Relaxed structures: P21/m ZrSe3(001) on P2/c Lu2WO6(001)

2 cells of ZrSe3(001) on 1 of Lu2WO6(001), with [100] along [010]; the film is strained by −0.9% and −3.9% in the plane and +2.2% along its normal. The learned potential PET-MAD placed the film on the substrate, for up to three pairs of terminations. DFT then relaxed up to 6 Å on each side of the interface, with the rest of the substrate held and the rest of the film rigid, and the same atoms of each slab alone.

The interface (16 Lu, 48 O, 36 Se, 8 W and 12 Zr atoms), relaxed in r2SCAN+rVV10:
120
Lattice="5.2086 0 0 0 7.4543 0 0 0 64" pbc="T T F"
O 1.168 1.781 7.708
O 5.042 6.751 7.851
O 3.694 3.152 7.955
Lu 1.858 3.941 8.087
O 2.34 6.14 8.115
W 1.247 0.182 8.486
O 0.281 4.489 9.616
O 2.74 0.702 9.723
Lu 3.921 6.093 9.746
Lu 4.202 2.48 9.836
O 0.215 0.376 10.073
O 2.709 4.088 10.148
O 0.749 2.714 11.359
W 1.251 4.483 11.392
O 2.399 6.123 11.45
Lu 1.681 0.713 11.746
O 5.024 5.592 11.784
O 3.381 2.053 12.062
O 1.823 4.286 13.153
O 0.165 0.738 13.339
Lu 3.568 5.606 13.442
O 2.797 0.177 13.712
W 3.932 1.838 13.809
O 4.481 3.596 13.809
O 5.023 5.966 15.02
O 2.504 2.248 15.065
Lu 1.242 0.15 15.28
Lu 0.957 3.877 15.28
O 5.023 1.788 15.54
O 2.504 5.506 15.495
O 2.797 0.123 16.848
O 4.481 4.158 16.751
W 3.932 5.916 16.751
Lu 3.568 2.148 17.118
O 0.165 7.016 17.221
O 1.823 3.468 17.407
O 3.386 5.717 18.518
O 5.043 2.169 18.704
Lu 1.641 7.037 18.808
O 2.411 1.608 19.077
W 1.277 3.269 19.174
O 0.727 5.027 19.174
O 2.705 3.679 20.43
O 0.185 7.397 20.385
Lu 3.966 1.581 20.645
Lu 4.252 5.308 20.645
O 0.185 3.219 20.905
O 2.705 6.937 20.861
O 0.727 5.589 22.116
W 1.277 7.347 22.116
O 2.411 1.554 22.213
Lu 1.641 3.579 22.483
O 5.043 0.992 22.587
O 3.386 4.899 22.772
O 1.817 7.116 23.863
Lu 3.499 0.998 24.122
O 0.228 3.657 24.113
O 2.837 3.052 24.445
W 3.97 4.718 24.527
O 4.456 6.49 24.6
O 4.989 1.488 25.691
O 2.521 5.075 25.788
Lu 1.342 3.1 26.114
O 2.463 0.992 26.154
Lu 1.022 6.671 26.176
O 5.007 4.689 26.305
W 4.038 1.492 27.277
O 2.939 3.002 27.664
Lu 3.466 5.155 27.825
O 4.357 7.219 27.751
O 0.221 2.352 28.001
O 1.712 6.084 28.019
Se 3.037 0.952 30.506
Se 5.181 4.706 30.497
Se 0.181 0.942 30.837
Se 2.792 4.651 30.827
Zr 4.107 2.797 32.305
Zr 4.095 6.55 32.303
Se 1.497 2.813 33.349
Se 1.491 6.544 33.348
Se 4.087 0.949 34.323
Se 4.106 4.679 34.31
Zr 1.493 0.953 35.35
Zr 1.493 4.68 35.35
Se 2.651 2.704 37.032
Se 0.313 2.93 36.996
Se 2.651 6.431 37.032
Se 0.313 6.657 36.996
Se 1.261 0.828 40.344
Se 4.135 1.072 40.299
Se 1.261 4.555 40.344
Se 4.135 4.799 40.299
Zr 0.078 2.811 41.991
Zr 0.078 6.538 41.991
Se 2.683 2.816 43.011
Se 2.683 6.543 43.011
Se 0.076 0.95 43.998
Se 0.076 4.677 43.998
Zr 2.679 0.953 45.021
Zr 2.679 4.68 45.021
Se 3.838 2.704 46.703
Se 1.5 2.93 46.668
Se 3.838 6.431 46.703
Se 1.5 6.657 46.668
Se 2.447 0.828 50.016
Se 0.113 1.072 49.971
Se 2.447 4.555 50.016
Se 0.113 4.799 49.971
Zr 1.265 2.811 51.663
Zr 1.265 6.538 51.663
Se 3.87 2.814 52.694
Se 3.87 6.542 52.694
Se 1.266 0.948 53.656
Se 1.266 4.675 53.656
Zr 3.87 0.95 54.703
Zr 3.87 4.677 54.703
Se 2.697 2.804 56.34
Se 5.048 2.825 56.34
Se 2.697 6.532 56.34
Se 5.048 6.552 56.34

The strained slab of P21/m ZrSe3(001) alone (36 Se and 12 Zr atoms), relaxed in r2SCAN+rVV10:
48
Lattice="5.2086 0 0 0 7.4543 0 0 0 40.32" pbc="T T F"
Se 2.923 1.002 7.306
Se 0.054 4.723 7.331
Se 2.898 4.729 7.341
Se 0.079 0.996 7.365
Zr 4.084 2.862 8.978
Zr 4.085 6.59 8.978
Se 1.481 2.863 10.012
Se 1.481 6.589 10.012
Se 4.083 0.999 10.987
Se 4.085 4.726 10.987
Zr 1.48 0.999 12.015
Zr 1.48 4.726 12.015
Se 2.639 2.75 13.697
Se 0.3 2.976 13.661
Se 2.639 6.478 13.697
Se 0.3 6.704 13.661
Se 1.248 0.875 17.009
Se 4.122 1.118 16.964
Se 1.248 4.602 17.009
Se 4.122 4.845 16.964
Zr 0.066 2.857 18.656
Zr 0.066 6.585 18.656
Se 2.67 2.862 19.676
Se 2.67 6.59 19.676
Se 0.063 0.996 20.663
Se 0.063 4.723 20.663
Zr 2.666 0.999 21.686
Zr 2.666 4.726 21.686
Se 1.487 2.976 23.332
Se 1.487 6.704 23.332
Se 3.825 2.75 23.368
Se 3.825 6.478 23.368
Se 0.1 1.118 26.635
Se 0.1 4.845 26.635
Se 2.435 0.875 26.68
Se 2.435 4.602 26.68
Zr 1.252 2.857 28.328
Zr 1.252 6.585 28.328
Se 3.857 2.861 29.359
Se 3.857 6.588 29.359
Se 1.253 0.995 30.32
Se 1.253 4.722 30.32
Zr 3.857 0.996 31.368
Zr 3.857 4.724 31.368
Se 2.684 2.851 33.005
Se 5.035 2.871 33.004
Se 2.684 6.578 33.005
Se 5.035 6.598 33.004

The interface (16 Lu, 48 O, 36 Se, 8 W and 12 Zr atoms), relaxed in r2SCAN+rVV10:
120
Lattice="5.2086 0 0 0 7.4543 0 0 0 64" pbc="T T F"
O 2.037 0.87 6.995
O 0.066 6.546 8.157
W 1.328 0.436 8.485
Lu 1.212 4.472 8.482
O 0.496 2.238 8.557
O 2.45 6.17 8.575
O 2.64 0.897 9.878
O 5.128 4.483 10.04
Lu 3.919 6.3 10.078
O 2.451 4.023 10.248
Lu 4.263 2.369 10.284
O 0.094 0.431 10.45
W 1.252 4.483 11.714
O 2.458 6.103 11.742
O 0.687 2.741 11.756
Lu 1.588 0.678 11.981
O 5.108 5.643 12.169
O 3.339 2.046 12.358
O 1.823 4.286 13.452
O 0.165 0.738 13.637
Lu 3.568 5.606 13.741
O 2.797 0.177 14.011
W 3.932 1.838 14.108
O 4.481 3.596 14.108
O 5.023 5.966 15.319
O 2.504 2.248 15.364
Lu 1.242 0.15 15.579
Lu 0.957 3.877 15.579
O 5.023 1.788 15.839
O 2.504 5.506 15.794
O 4.481 4.158 17.05
W 3.932 5.916 17.05
O 2.797 0.123 17.147
Lu 3.568 2.148 17.417
O 0.165 7.016 17.52
O 1.823 3.468 17.706
O 3.386 5.717 18.817
O 5.043 2.169 19.003
Lu 1.641 7.037 19.106
O 2.411 1.608 19.376
W 1.277 3.269 19.473
O 0.727 5.027 19.473
O 2.705 3.679 20.729
O 0.185 7.397 20.684
Lu 3.966 1.581 20.944
Lu 4.252 5.308 20.944
O 0.185 3.219 21.204
O 2.705 6.937 21.159
O 0.727 5.589 22.415
W 1.277 7.347 22.415
O 2.411 1.554 22.512
Lu 1.641 3.579 22.782
O 5.043 0.992 22.886
O 3.386 4.899 23.071
O 1.877 7.126 24.159
O 0.125 3.562 24.352
Lu 3.602 1.041 24.504
O 2.755 3.082 24.772
W 3.953 4.694 24.818
O 4.512 6.444 24.771
O 5.1 1.291 26.024
Lu 0.95 6.77 26.186
O 2.738 5.171 26.284
Lu 1.272 2.879 26.42
O 2.55 0.827 26.531
O 0.052 4.677 26.5
W 3.889 1.235 27.887
O 2.782 2.99 27.874
O 4.767 6.94 27.856
Lu 3.977 4.68 28.071
O 5.139 2.564 28.315
O 3.094 0.698 29.322
Se 4.423 5.697 31.116
Se 1.354 2.043 31.192
Se 1.577 5.771 31.4
Se 4.229 2.077 31.561
Zr 0.32 0.2 32.951
Zr 0.342 3.888 32.981
Se 2.93 0.163 33.995
Se 2.941 3.904 34.014
Se 0.346 2.023 34.987
Se 0.325 5.776 34.967
Zr 2.939 2.034 36.007
Zr 2.939 5.761 36.007
Se 4.119 0.056 37.653
Se 1.78 0.283 37.689
Se 4.119 3.784 37.653
Se 1.78 4.01 37.689
Se 0.296 1.915 40.956
Se 3.171 2.158 41.001
Se 0.296 5.642 40.956
Se 3.171 5.885 41.001
Zr 4.353 0.175 42.648
Zr 4.353 3.902 42.648
Se 1.749 0.17 43.668
Se 1.749 3.898 43.668
Se 4.356 2.037 44.655
Se 4.356 5.764 44.655
Zr 1.753 2.034 45.678
Zr 1.753 5.761 45.678
Se 2.932 0.056 47.325
Se 2.932 3.784 47.325
Se 0.594 0.283 47.361
Se 0.594 4.01 47.361
Se 4.319 1.915 50.628
Se 4.319 5.642 50.628
Se 1.984 2.158 50.673
Se 1.984 5.885 50.673
Zr 3.167 0.175 52.32
Zr 3.167 3.902 52.32
Se 0.562 0.172 53.351
Se 0.562 3.899 53.351
Se 3.166 2.038 54.312
Se 3.166 5.765 54.312
Zr 0.562 2.036 55.36
Zr 0.562 5.764 55.36
Se 1.735 0.182 56.998
Se 4.593 0.162 56.997
Se 1.735 3.909 56.998
Se 4.593 3.889 56.997
